Relaxed structures: Pm-3m Ni3Si(110) on Pnma TiSi(001)

4 cells of Ni3Si(110) on 3 of TiSi(001), with [001] along [010]; the film is strained by +4.9% and −0.3% in the plane and −1.4% along its normal. The learned potential PET-MAD placed the film on the substrate, for up to three pairs of terminations. DFT then relaxed up to 6 Å on each side of the interface, with the rest of the substrate held and the rest of the film rigid, and the same atoms of each slab alone.

The interface (60 Ni, 50 Si and 30 Ti atoms), relaxed in r2SCAN+rVV10:
140
Lattice="3.6269 0 0 0 19.4995 0 0 0 38.4" pbc="T T F"
Si 2.719 0.216 7.644
Si 2.719 6.716 7.644
Si 2.719 13.215 7.644
Ti 0.904 1.908 7.742
Ti 0.904 8.408 7.742
Ti 0.904 14.907 7.742
Si 2.718 3.554 8.568
Si 2.718 10.054 8.568
Si 2.718 16.554 8.568
Ti 0.905 5.382 8.803
Ti 0.905 11.882 8.803
Ti 0.905 18.382 8.803
Ti 2.719 1.163 10.091
Si 0.906 2.981 10.126
Ti 2.719 7.663 10.091
Si 0.906 9.481 10.126
Ti 2.719 14.163 10.091
Si 0.906 15.981 10.126
Si 0.906 6.213 11.202
Si 0.906 12.713 11.202
Si 0.906 19.213 11.202
Ti 2.72 4.403 11.251
Ti 2.72 10.903 11.251
Ti 2.72 17.403 11.251
Ti 0.907 2.107 12.539
Ti 0.907 8.607 12.539
Ti 0.907 15.107 12.539
Si 2.72 0.286 12.622
Si 2.72 6.786 12.622
Si 2.72 13.286 12.622
Si 2.72 3.536 13.672
Si 2.72 10.036 13.672
Si 2.72 16.536 13.672
Ti 0.907 18.344 13.72
Ti 0.907 5.364 13.778
Ti 0.907 11.856 13.756
Ti 2.72 1.149 15.004
Ti 2.72 14.175 15.023
Si 0.907 2.96 15.099
Ti 2.72 7.615 15.096
Si 0.907 15.983 15.083
Si 0.907 9.447 15.164
Ti 2.72 11.004 16.148
Si 0.906 19.204 16.113
Si 0.906 6.153 16.246
Si 0.907 12.787 16.17
Ti 2.72 17.394 16.207
Ti 2.72 4.296 16.34
Si 2.72 0.269 17.492
Ti 0.906 2.048 17.47
Ti 0.907 15.173 17.475
Si 2.72 13.393 17.611
Si 2.72 6.68 17.709
Ti 0.907 8.579 17.67
Si 2.72 10.187 18.453
Ti 0.906 5.082 18.726
Ti 0.906 11.994 18.747
Si 2.721 16.515 18.684
Ti 0.906 18.465 18.688
Si 2.72 3.139 18.845
Ni 2.72 0.985 19.601
Ni 0.907 16.112 19.843
Ni 2.719 6.72 19.943
Ni 2.72 14.042 19.861
Ni 2.719 9.003 20.245
Ni 2.719 11.439 20.316
Ni 2.719 18.165 20.324
Ni 0.906 2.683 20.384
Ni 2.72 4.449 20.548
Si 0.906 0.352 21.135
Si 0.905 10.131 21.333
Ni 0.905 12.599 21.323
Si 0.906 5.438 21.402
Ni 0.905 7.773 21.369
Si 0.905 14.847 21.54
Ni 0.905 17.554 21.676
Ni 2.72 1.61 22.143
Ni 2.719 6.448 22.432
Ni 2.718 16.191 22.433
Ni 2.719 13.778 22.52
Ni 2.719 8.926 22.613
Ni 2.719 11.383 22.61
Ni 2.718 18.731 22.637
Ni 2.717 3.929 22.742
Ni 0.905 0.52 23.634
Si 0.904 2.859 23.693
Si 0.905 7.748 23.733
Ni 0.905 5.319 23.751
Ni 0.905 10.196 23.752
Si 0.905 12.614 23.783
Ni 0.905 15.073 23.786
Si 0.905 17.552 23.867
Ni 2.718 1.763 24.795
Ni 2.718 6.609 24.891
Ni 2.718 16.349 24.901
Ni 2.718 4.183 25.035
Ni 2.719 9.021 24.98
Ni 2.718 11.443 24.971
Ni 2.718 13.881 24.951
Ni 2.718 18.832 24.99
Si 0.905 0.465 26.146
Ni 0.905 2.903 26.146
Si 0.905 5.34 26.146
Ni 0.905 7.778 26.146
Si 0.905 10.215 26.146
Ni 0.905 12.652 26.146
Si 0.905 15.09 26.146
Ni 0.905 17.527 26.146
Ni 2.718 1.69 27.354
Ni 2.718 4.116 27.354
Ni 2.718 6.565 27.354
Ni 2.718 8.991 27.354
Ni 2.718 11.44 27.354
Ni 2.718 13.866 27.354
Ni 2.718 16.314 27.354
Ni 2.718 18.741 27.354
Ni 0.905 0.467 28.482
Si 0.907 2.905 28.535
Ni 0.905 5.341 28.482
Si 0.907 7.779 28.535
Ni 0.905 10.216 28.482
Si 0.907 12.654 28.535
Ni 0.905 15.091 28.482
Si 0.907 17.529 28.535
Ni 2.719 1.671 29.81
Ni 2.718 4.143 29.811
Ni 2.719 6.546 29.81
Ni 2.718 9.018 29.811
Ni 2.719 11.421 29.81
Ni 2.718 13.893 29.811
Ni 2.719 16.296 29.81
Ni 2.718 18.768 29.811
Si 0.906 0.471 30.758
Ni 0.905 2.908 30.816
Si 0.906 5.346 30.758
Ni 0.905 7.783 30.816
Si 0.906 10.22 30.758
Ni 0.905 12.658 30.816
Si 0.906 15.095 30.758
Ni 0.905 17.532 30.816

The strained slab of Pm-3m Ni3Si(110) alone (60 Ni and 20 Si atoms), relaxed in r2SCAN+rVV10:
80
Lattice="3.6269 0 0 0 19.4995 0 0 0 24" pbc="T T F"
Ni 2.718 1.674 6.733
Ni 2.718 4.147 6.733
Ni 2.718 6.549 6.733
Ni 2.718 9.022 6.733
Ni 2.718 11.424 6.733
Ni 2.718 13.897 6.733
Ni 2.718 16.298 6.733
Ni 2.718 18.772 6.733
Si 0.905 0.473 7.724
Si 0.905 5.348 7.724
Si 0.905 10.222 7.724
Si 0.905 15.097 7.724
Ni 0.904 2.91 7.836
Ni 0.904 7.785 7.836
Ni 0.904 12.66 7.836
Ni 0.904 17.535 7.836
Ni 2.717 1.693 9.036
Ni 2.717 4.126 9.036
Ni 2.717 6.568 9.036
Ni 2.717 9.001 9.036
Ni 2.717 11.443 9.036
Ni 2.717 13.876 9.036
Ni 2.717 16.318 9.036
Ni 2.717 18.751 9.036
Ni 0.904 0.472 10.187
Si 0.904 2.909 10.206
Ni 0.904 5.346 10.187
Si 0.904 7.784 10.206
Ni 0.904 10.221 10.187
Si 0.904 12.659 10.206
Ni 0.904 15.096 10.187
Si 0.904 17.534 10.206
Ni 2.717 1.691 11.411
Ni 2.717 4.125 11.41
Ni 2.717 6.566 11.411
Ni 2.717 9 11.41
Ni 2.717 11.441 11.411
Ni 2.717 13.875 11.41
Ni 2.717 16.316 11.411
Ni 2.717 18.75 11.41
Si 0.904 0.47 12.599
Ni 0.904 2.908 12.599
Si 0.904 5.345 12.599
Ni 0.904 7.783 12.599
Si 0.904 10.22 12.599
Ni 0.904 12.658 12.599
Si 0.904 15.095 12.599
Ni 0.904 17.532 12.599
Ni 2.717 1.695 13.807
Ni 2.717 4.122 13.807
Ni 2.717 6.57 13.807
Ni 2.717 8.996 13.807
Ni 2.717 11.445 13.807
Ni 2.717 13.871 13.807
Ni 2.717 16.32 13.807
Ni 2.717 18.746 13.807
Ni 0.904 0.472 14.934
Ni 0.904 5.346 14.934
Ni 0.904 10.221 14.934
Ni 0.904 15.096 14.934
Si 0.906 2.91 14.988
Si 0.906 7.785 14.988
Si 0.906 12.66 14.988
Si 0.906 17.534 14.988
Ni 2.717 1.677 16.262
Ni 2.717 4.149 16.264
Ni 2.717 6.551 16.262
Ni 2.717 9.023 16.264
Ni 2.717 11.426 16.262
Ni 2.717 13.898 16.264
Ni 2.717 16.301 16.262
Ni 2.717 18.773 16.264
Si 0.905 0.476 17.211
Si 0.905 5.351 17.211
Si 0.905 10.226 17.211
Si 0.905 15.101 17.211
Ni 0.904 2.913 17.269
Ni 0.904 7.788 17.269
Ni 0.904 12.663 17.269
Ni 0.904 17.538 17.269

The interface (60 Ni, 50 Si and 30 Ti atoms), relaxed in r2SCAN+rVV10:
140
Lattice="3.6269 0 0 0 19.4995 0 0 0 38.4" pbc="T T F"
Si 2.719 0.216 7.478
Si 2.719 6.716 7.478
Si 2.719 13.215 7.478
Ti 0.904 1.908 7.576
Ti 0.904 8.408 7.576
Ti 0.904 14.907 7.576
Si 2.718 3.554 8.403
Si 2.718 10.054 8.403
Si 2.718 16.554 8.403
Ti 0.905 5.382 8.638
Ti 0.905 11.882 8.638
Ti 0.905 18.382 8.638
Ti 2.719 1.163 9.926
Ti 2.719 7.663 9.926
Ti 2.719 14.163 9.926
Si 0.906 2.981 9.961
Si 0.906 9.481 9.961
Si 0.906 15.981 9.961
Si 0.906 6.213 11.037
Si 0.906 12.713 11.037
Si 0.906 19.213 11.037
Ti 2.72 4.403 11.085
Ti 2.72 10.903 11.085
Ti 2.72 17.403 11.085
Ti 0.907 2.107 12.373
Ti 0.907 8.607 12.373
Ti 0.907 15.107 12.373
Si 2.72 0.286 12.456
Si 2.72 6.786 12.456
Si 2.72 13.286 12.456
Si 2.72 3.536 13.506
Ti 0.907 5.329 13.541
Si 2.72 10.036 13.506
Si 2.72 16.536 13.506
Ti 0.907 11.853 13.586
Ti 0.907 18.354 13.575
Ti 2.72 1.173 14.825
Ti 2.72 7.641 14.848
Si 0.907 2.967 14.933
Si 0.907 9.441 14.935
Ti 2.72 14.177 14.885
Si 0.907 16.008 15.012
Si 0.907 6.146 15.917
Si 0.907 19.258 15.946
Si 0.907 12.742 15.988
Ti 2.72 4.312 16.147
Ti 2.72 10.829 16.08
Ti 2.72 17.431 16.234
Si 2.72 0.431 17.299
Si 2.721 6.672 17.303
Ti 0.907 8.491 17.316
Ti 0.907 2.208 17.372
Si 2.72 13.213 17.497
Ti 0.907 15.201 17.493
Ti 0.907 11.309 18.138
Ti 0.907 5.254 18.417
Ti 0.907 18.638 18.48
Si 2.721 3.495 18.823
Si 2.721 9.562 18.935
Si 2.721 16.74 18.971
Ni 2.721 1.251 19.343
Ni 2.721 14.451 19.341
Ni 2.721 7.213 19.401
Ni 2.721 11.904 19.523
Ni 0.907 8.742 20.064
Ni 0.907 3.108 20.163
Si 0.907 15.388 20.511
Ni 0.907 17.609 20.511
Si 0.907 0.855 20.606
Ni 0.907 13.15 20.553
Si 0.907 6.431 20.661
Si 0.907 10.891 20.756
Ni 2.721 4.859 20.938
Ni 2.721 19.207 21.438
Ni 2.721 9.584 21.555
Ni 2.721 2.257 21.7
Ni 2.721 14.358 21.716
Ni 2.721 16.749 21.741
Ni 2.721 7.217 21.864
Ni 2.721 11.997 21.874
Si 0.907 3.366 22.696
Ni 0.907 5.725 22.816
Ni 0.907 0.896 22.867
Si 0.907 8.252 22.89
Si 0.907 13.135 22.944
Ni 0.907 15.551 22.9
Si 0.907 17.972 22.887
Ni 0.907 10.628 22.969
Ni 2.721 4.406 23.827
Ni 2.721 19.082 23.946
Ni 2.721 9.303 24.006
Ni 2.721 2.015 24.132
Ni 2.721 14.238 24.06
Ni 2.721 6.838 24.18
Ni 2.721 11.772 24.203
Ni 2.721 16.667 24.155
Si 0.907 0.89 25.278
Ni 0.907 3.328 25.278
Si 0.907 5.765 25.278
Ni 0.907 8.203 25.278
Si 0.907 10.64 25.278
Ni 0.907 13.077 25.278
Si 0.907 15.515 25.278
Ni 0.907 17.952 25.278
Ni 2.72 4.607 26.414
Ni 2.72 9.482 26.414
Ni 2.72 14.357 26.414
Ni 2.72 19.231 26.414
Ni 2.721 2.172 26.55
Ni 2.721 7.047 26.55
Ni 2.721 11.922 26.55
Ni 2.721 16.797 26.55
Ni 0.907 0.885 27.655
Si 0.909 3.296 27.673
Ni 0.907 5.76 27.655
Si 0.909 8.171 27.673
Ni 0.907 10.635 27.655
Si 0.909 13.046 27.673
Ni 0.907 15.51 27.655
Si 0.909 17.921 27.673
Ni 2.72 4.396 28.748
Ni 2.72 9.271 28.748
Ni 2.72 14.146 28.748
Ni 2.72 19.021 28.748
Ni 2.722 1.966 29.047
Ni 2.722 6.841 29.047
Ni 2.722 11.716 29.047
Ni 2.722 16.59 29.047
Si 0.909 0.88 29.988
Ni 0.907 3.332 30.016
Si 0.909 5.755 29.988
Ni 0.907 8.206 30.016
Si 0.909 10.63 29.988
Ni 0.907 13.081 30.016
Si 0.909 15.505 29.988
Ni 0.907 17.956 30.016
Ni 2.722 0.061 30.983
Ni 2.722 4.936 30.983
Ni 2.722 9.811 30.983
Ni 2.722 14.686 30.983

The strained slab of Pm-3m Ni3Si(110) alone (60 Ni and 20 Si atoms), relaxed in r2SCAN+rVV10:
80
Lattice="3.6269 0 0 0 19.4995 0 0 0 25.6" pbc="T T F"
Ni 2.72 14.489 7.048
Ni 2.72 11.791 7.116
Ni 2.721 1.765 7.162
Ni 2.721 6.675 7.157
Si 0.907 0.88 8.122
Ni 0.907 3.334 8.101
Si 0.907 5.783 8.112
Ni 0.907 8.229 8.093
Si 0.907 10.735 8.069
Ni 0.907 13.147 8.111
Si 0.907 15.552 8.076
Ni 0.907 17.975 8.156
Ni 2.72 9.598 8.996
Ni 2.721 4.708 9.053
Ni 2.72 16.75 9.141
Ni 2.721 19.293 9.086
Ni 2.72 14.355 9.308
Ni 2.721 2.275 9.394
Ni 2.72 7.176 9.393
Ni 2.72 11.978 9.404
Si 0.907 8.24 10.444
Ni 0.907 10.646 10.439
Si 0.907 17.969 10.434
Ni 0.907 0.915 10.457
Si 0.907 3.364 10.451
Ni 0.907 5.79 10.452
Si 0.907 13.11 10.483
Ni 0.907 15.566 10.455
Ni 2.721 4.472 11.53
Ni 2.72 9.344 11.511
Ni 2.721 19.114 11.545
Ni 2.72 14.263 11.631
Ni 2.721 2.046 11.748
Ni 2.72 6.912 11.748
Ni 2.72 11.793 11.748
Ni 2.72 16.706 11.662
Si 0.907 0.914 12.844
Ni 0.907 3.352 12.844
Si 0.907 5.789 12.844
Ni 0.907 8.226 12.844
Si 0.907 10.664 12.844
Ni 0.907 13.101 12.844
Si 0.907 15.539 12.844
Ni 0.907 17.976 12.844
Ni 2.72 4.631 13.98
Ni 2.72 9.505 13.98
Ni 2.72 14.38 13.98
Ni 2.72 19.255 13.98
Ni 2.72 2.196 14.116
Ni 2.72 7.071 14.116
Ni 2.72 11.946 14.116
Ni 2.72 16.821 14.116
Ni 0.907 0.909 15.221
Si 0.909 3.32 15.239
Ni 0.907 5.784 15.221
Si 0.909 8.195 15.239
Ni 0.907 10.659 15.221
Si 0.909 13.07 15.239
Ni 0.907 15.534 15.221
Si 0.909 17.945 15.239
Ni 2.72 4.42 16.314
Ni 2.72 9.295 16.314
Ni 2.72 14.17 16.314
Ni 2.72 19.045 16.314
Ni 2.721 1.99 16.613
Ni 2.721 6.864 16.613
Ni 2.721 11.739 16.613
Ni 2.721 16.614 16.613
Si 0.909 0.904 17.554
Ni 0.906 3.355 17.582
Si 0.909 5.779 17.554
Ni 0.906 8.23 17.582
Si 0.909 10.654 17.554
Ni 0.906 13.105 17.582
Si 0.909 15.529 17.554
Ni 0.906 17.98 17.582
Ni 2.722 0.085 18.549
Ni 2.722 4.96 18.549
Ni 2.722 9.835 18.549
Ni 2.722 14.71 18.549

The interface (60 Ni, 50 Si and 30 Ti atoms), relaxed in r2SCAN+rVV10:
140
Lattice="3.6269 0 0 0 19.4995 0 0 0 38.4" pbc="T T F"
Si 2.719 0.216 7.617
Si 2.719 6.716 7.617
Si 2.719 13.215 7.617
Ti 0.904 1.908 7.716
Ti 0.904 8.408 7.716
Ti 0.904 14.907 7.716
Si 2.718 3.554 8.542
Si 2.718 10.054 8.542
Si 2.718 16.554 8.542
Ti 0.905 5.382 8.777
Ti 0.905 11.882 8.777
Ti 0.905 18.382 8.777
Ti 2.719 1.163 10.065
Si 0.906 2.981 10.1
Ti 2.719 7.663 10.065
Si 0.906 9.481 10.1
Ti 2.719 14.163 10.065
Si 0.906 15.981 10.1
Ti 2.72 4.403 11.225
Si 0.906 6.213 11.176
Ti 2.72 10.903 11.225
Si 0.906 12.713 11.176
Ti 2.72 17.403 11.225
Si 0.906 19.213 11.176
Ti 0.907 2.107 12.513
Ti 0.907 8.607 12.513
Ti 0.907 15.107 12.513
Si 2.72 0.286 12.595
Si 2.72 6.786 12.595
Si 2.72 13.286 12.595
Si 2.72 3.536 13.646
Si 2.72 10.036 13.646
Si 2.72 16.536 13.646
Ti 0.907 5.343 13.69
Ti 0.907 11.859 13.733
Ti 0.907 18.368 13.75
Ti 2.72 1.19 15.001
Ti 2.72 7.675 14.963
Si 0.907 2.98 15.122
Si 0.907 9.467 15.066
Ti 2.72 14.114 15.058
Si 0.907 15.951 15.162
Ti 2.72 4.492 16.096
Si 0.907 6.265 16.059
Ti 2.72 17.546 16.108
Si 0.907 12.649 16.177
Si 0.907 19.327 16.157
Ti 2.72 10.814 16.257
Si 2.72 6.812 17.45
Ti 0.907 8.547 17.441
Si 2.72 0.401 17.616
Ti 0.907 2.225 17.638
Si 2.72 13.132 17.631
Ti 0.907 14.992 17.684
Si 2.72 3.792 18.438
Si 2.72 16.644 18.4
Ti 0.907 5.533 18.627
Si 2.72 9.674 18.665
Ti 0.907 11.578 18.676
Ti 0.907 18.417 18.702
Ni 2.72 7.563 19.567
Ni 2.72 13.189 19.874
Si 2.721 0.549 20.196
Ni 2.72 2.818 20.321
Si 2.72 5.416 20.444
Si 2.721 15.381 20.387
Ni 2.72 17.703 20.367
Ni 0.907 9.358 20.516
Si 2.72 11.002 20.507
Ni 0.907 6.855 21.245
Ni 0.907 4.341 21.317
Ni 0.907 14.215 21.284
Ni 0.907 19.015 21.329
Ni 0.907 1.846 21.392
Ni 0.907 11.845 21.437
Ni 0.907 16.58 21.464
Si 2.721 8.001 22.341
Ni 2.721 0.7 22.599
Si 2.721 3.141 22.638
Ni 2.72 5.598 22.646
Ni 2.721 10.338 22.58
Si 2.721 12.932 22.573
Ni 2.72 15.332 22.658
Si 2.721 17.796 22.669
Ni 0.907 9.147 23.6
Ni 0.907 6.78 23.74
Ni 0.907 14.055 23.74
Ni 0.907 1.898 23.78
Ni 0.907 4.332 23.753
Ni 0.907 11.606 23.801
Ni 0.907 16.51 23.828
Ni 0.907 18.965 23.768
Ni 2.72 8.039 24.894
Si 2.721 0.697 24.989
Ni 2.72 3.142 24.977
Si 2.721 5.602 25.011
Si 2.721 10.443 24.986
Ni 2.72 12.879 24.96
Si 2.721 15.307 25.019
Ni 2.72 17.758 24.99
Ni 0.907 1.923 26.166
Ni 0.907 4.361 26.166
Ni 0.907 6.798 26.166
Ni 0.907 9.236 26.166
Ni 0.907 11.673 26.166
Ni 0.907 14.111 26.166
Ni 0.907 16.548 26.166
Ni 0.907 18.985 26.166
Ni 2.72 0.706 27.373
Si 2.724 3.144 27.364
Ni 2.72 5.581 27.373
Si 2.724 8.019 27.364
Ni 2.72 10.456 27.373
Si 2.724 12.894 27.364
Ni 2.72 15.33 27.373
Si 2.724 17.768 27.364
Ni 0.908 1.927 28.534
Ni 0.907 4.365 28.534
Ni 0.908 6.802 28.534
Ni 0.907 9.239 28.534
Ni 0.908 11.677 28.534
Ni 0.907 14.114 28.534
Ni 0.908 16.552 28.534
Ni 0.907 18.989 28.534
Ni 2.721 3.145 29.726
Ni 2.721 8.02 29.726
Ni 2.721 12.895 29.726
Ni 2.721 17.769 29.726
Si 2.725 0.707 29.853
Si 2.725 5.582 29.853
Si 2.725 10.457 29.853
Si 2.725 15.331 29.853
Ni 0.909 1.896 30.843
Ni 0.911 4.391 30.844
Ni 0.909 6.771 30.843
Ni 0.911 9.265 30.844
Ni 0.909 11.646 30.843
Ni 0.911 14.14 30.844
Ni 0.909 16.521 30.843
Ni 0.911 19.015 30.844

The strained slab of Pm-3m Ni3Si(110) alone (60 Ni and 20 Si atoms), relaxed in r2SCAN+rVV10:
80
Lattice="3.6269 0 0 0 19.4995 0 0 0 24" pbc="T T F"
Ni 2.72 3.137 6.709
Ni 2.72 8.012 6.709
Ni 2.72 12.887 6.709
Ni 2.72 17.762 6.709
Si 2.72 0.7 6.792
Si 2.72 5.575 6.792
Si 2.72 10.45 6.792
Si 2.72 15.325 6.792
Ni 0.906 1.902 7.725
Ni 0.906 4.372 7.724
Ni 0.906 6.777 7.725
Ni 0.906 9.247 7.724
Ni 0.906 11.652 7.725
Ni 0.906 14.122 7.724
Ni 0.906 16.527 7.725
Ni 0.906 18.997 7.724
Si 2.722 3.136 8.999
Si 2.722 8.011 8.999
Si 2.722 12.886 8.999
Si 2.722 17.761 8.999
Ni 2.72 0.699 9.063
Ni 2.72 5.573 9.063
Ni 2.72 10.448 9.063
Ni 2.72 15.323 9.063
Ni 0.907 1.922 10.181
Ni 0.907 4.348 10.181
Ni 0.907 6.797 10.181
Ni 0.907 9.223 10.181
Ni 0.907 11.672 10.181
Ni 0.907 14.098 10.181
Ni 0.907 16.547 10.181
Ni 0.907 18.973 10.181
Si 2.722 0.698 11.431
Ni 2.72 3.135 11.387
Si 2.722 5.573 11.431
Ni 2.72 8.01 11.387
Si 2.722 10.448 11.431
Ni 2.72 12.885 11.387
Si 2.722 15.323 11.431
Ni 2.72 17.76 11.387
Ni 0.906 1.916 12.591
Ni 0.906 4.354 12.591
Ni 0.906 6.791 12.591
Ni 0.906 9.228 12.591
Ni 0.906 11.666 12.591
Ni 0.906 14.103 12.591
Ni 0.906 16.541 12.591
Ni 0.906 18.978 12.591
Ni 2.72 0.699 13.799
Si 2.723 3.137 13.79
Ni 2.72 5.573 13.799
Si 2.723 8.011 13.79
Ni 2.72 10.448 13.799
Si 2.723 12.886 13.79
Ni 2.72 15.323 13.799
Si 2.723 17.761 13.79
Ni 0.907 1.92 14.959
Ni 0.906 4.357 14.959
Ni 0.907 6.795 14.959
Ni 0.906 9.232 14.959
Ni 0.907 11.67 14.959
Ni 0.906 14.107 14.959
Ni 0.907 16.545 14.959
Ni 0.906 18.982 14.959
Ni 2.721 3.138 16.151
Ni 2.721 8.012 16.151
Ni 2.721 12.887 16.151
Ni 2.721 17.762 16.151
Si 2.724 0.7 16.278
Si 2.724 5.574 16.278
Si 2.724 10.449 16.278
Si 2.724 15.324 16.278
Ni 0.908 1.889 17.268
Ni 0.91 4.383 17.27
Ni 0.908 6.764 17.268
Ni 0.91 9.258 17.27
Ni 0.908 11.639 17.268
Ni 0.91 14.133 17.27
Ni 0.908 16.514 17.268
Ni 0.91 19.008 17.27
